Relaxed crystal structures

Sr2FeAlPO3 (P4/nmm), relaxed in r2SCAN:
{"group": "P4/nmm", "origin": 2, "cell": {"a": 3.778, "c": 15.951}, "sites": [["Sr", "2c", 0.25, 0.25, 0.1896], ["Sr", "2c", 0.25, 0.25, 0.4157], ["Fe", "2a", 0.75, 0.25, 0], ["Al", "2c", 0.25, 0.25, 0.6851], ["P", "2c", 0.25, 0.25, 0.9185], ["O", "2c", 0.25, 0.25, 0.5722], ["O", "4f", 0.75, 0.25, 0.2936]]}

Mg2FeAlPO3 (P4/nmm), relaxed in r2SCAN:
{"group": "P4/nmm", "origin": 2, "cell": {"a": 3.606, "c": 13.752}, "sites": [["Mg", "2c", 0.25, 0.25, 0.2006], ["Mg", "2c", 0.25, 0.25, 0.4218], ["Fe", "2a", 0.75, 0.25, 0], ["Al", "2c", 0.25, 0.25, 0.6905], ["P", "2c", 0.25, 0.25, 0.904], ["O", "2c", 0.25, 0.25, 0.561], ["O", "4f", 0.75, 0.25, 0.2883]]}

MgFeP (P4/nmm), relaxed in r2SCAN:
{"group": "P4/nmm", "origin": 2, "cell": {"a": 3.723, "c": 6.352}, "sites": [["Mg", "2c", 0.25, 0.25, 0.3405], ["Fe", "2a", 0.75, 0.25, 0], ["P", "2c", 0.25, 0.25, 0.749]]}
